Relaxed crystal structures

PbMgF6 (R-3), relaxed in PBE:
{"group": "R-3", "cell": {"a": 5.47, "c": 14.238}, "sites": [["Pb", "3a", 0, 0, 0], ["Mg", "3b", 0, 0, 0.5], ["F", "18f", 0.0076, 0.3981, 0.2482]]}

BaZrF6 (Fm-3m), relaxed in PBE:
{"group": "Fm-3m", "cell": {"a": 9.279}, "sites": [["Ba", "4a", 0, 0, 0], ["Zr", "4b", 0.5, 0.5, 0.5], ["F", "24e", 0.2813, 0, 0]]}

KBiF6 (R-3), relaxed in PBE:
{"group": "R-3", "cell": {"a": 6.528, "c": 16.353}, "sites": [["Bi", "3a", 0, 0, 0], ["K", "3b", 0, 0, 0.5], ["F", "18f", -0.0485, 0.4151, 0.2616]]}

KNbF6 (Fm-3m), relaxed in PBE:
{"group": "Fm-3m", "cell": {"a": 9.226}, "sites": [["K", "4a", 0, 0, 0], ["Nb", "4b", 0.5, 0.5, 0.5], ["F", "24e", 0.2921, 0, 0]]}

RbAsF6 (R-3), relaxed in PBE:
{"group": "R-3", "cell": {"a": 6.506, "c": 15.972}, "sites": [["As", "3a", 0, 0, 0], ["Rb", "3b", 0, 0, 0.5], ["F", "18f", -0.0787, 0.4373, 0.2695]]}

RbVF6 (Fm-3m), relaxed in PBE:
{"group": "Fm-3m", "cell": {"a": 9.311}, "sites": [["Rb", "4a", 0, 0, 0], ["V", "4b", 0.5, 0.5, 0.5], ["F", "24e", 0.3068, 0, 0]]}
